Relaxed point defects in Y3Ni19B10 (C2/m)

Each is one defect in a periodic cell, named by the atoms that it adds and removes. Nearby atoms may have rearranged, and its site needn't be the most stable one. Unless it was free, the lattice is the bulk crystal's, which may come from another functional.

One interstitial Cl atom (B20ClNi38Y6), relaxed in r2SCAN with the lattice free:
65
Lattice="0 8.6491 0 -6.4963 -12.9736 -5.6624 -0.391 17.2981 11.476" pbc="T T T"
Y -6.482 -4.33 -5.626
Y -4.319 -0.005 -3.437
B -5.018 -5.878 -3.205
B -5.018 -2.782 -3.205
Ni -6.581 -4.33 -2.809
Ni -6.248 -6.55 -1.653
Ni -6.248 -2.11 -1.653
Ni -3.717 -2.065 -1.684
Ni -3.718 2.054 -1.684
Ni -4.46 -4.33 -1.641
Ni -2.343 -0.005 -1.523
Ni -5.004 -0.005 -0.627
Ni -1.704 2.137 -0.436
Ni -1.705 6.502 -0.436
B -3.391 3.406 -0.1
B -3.391 5.232 -0.1
Y -6.659 -4.33 -0.025
B -3.298 -0.917 0.152
B -3.298 0.906 0.152
Ni -4.991 -2.17 0.468
Ni -4.991 2.159 0.468
Ni -1.712 4.319 0.68
Ni -4.311 4.319 1.575
Ni -0.465 6.469 1.702
Ni -2.203 8.644 1.678
Ni -0.465 10.818 1.702
Ni -2.997 2.247 1.76
Ni -2.997 6.391 1.76
Y -5.078 8.644 2.275
B -5.219 2.754 2.5
Cl -0.223 4.319 2.489
B -5.219 5.884 2.501
B -1.679 7.109 3.277
B -1.679 10.178 3.277
Y -2.31 4.319 3.645
Ni -6.449 2.123 4.045
Ni -6.449 6.515 4.045
Ni -3.988 6.602 4.072
Ni -3.988 10.685 4.072
Ni -4.817 4.319 4.156
Ni -2.664 8.644 4.151
Ni -5.302 8.644 5.112
Ni -1.904 10.798 5.285
Ni -1.904 15.138 5.285
B -0.199 11.963 5.726
B -3.647 12.052 5.704
B -3.647 13.885 5.704
B -0.199 13.973 5.726
B -3.498 7.723 5.832
B -3.498 9.564 5.832
Ni -5.193 6.492 6.263
Ni -5.193 10.795 6.263
Ni -1.833 12.968 6.443
Ni -2.264 17.293 7.274
Ni -4.441 12.968 7.393
Ni -0.632 15.07 7.423
Ni -0.632 19.515 7.423
Ni -3.106 10.928 7.468
Ni -3.106 15.008 7.468
Ni -0.306 17.293 8.567
B -1.85 15.734 8.979
B -1.85 18.852 8.979
Y -2.003 12.968 9.264
B -0.398 20.507 11.361
B -0.398 22.728 11.361
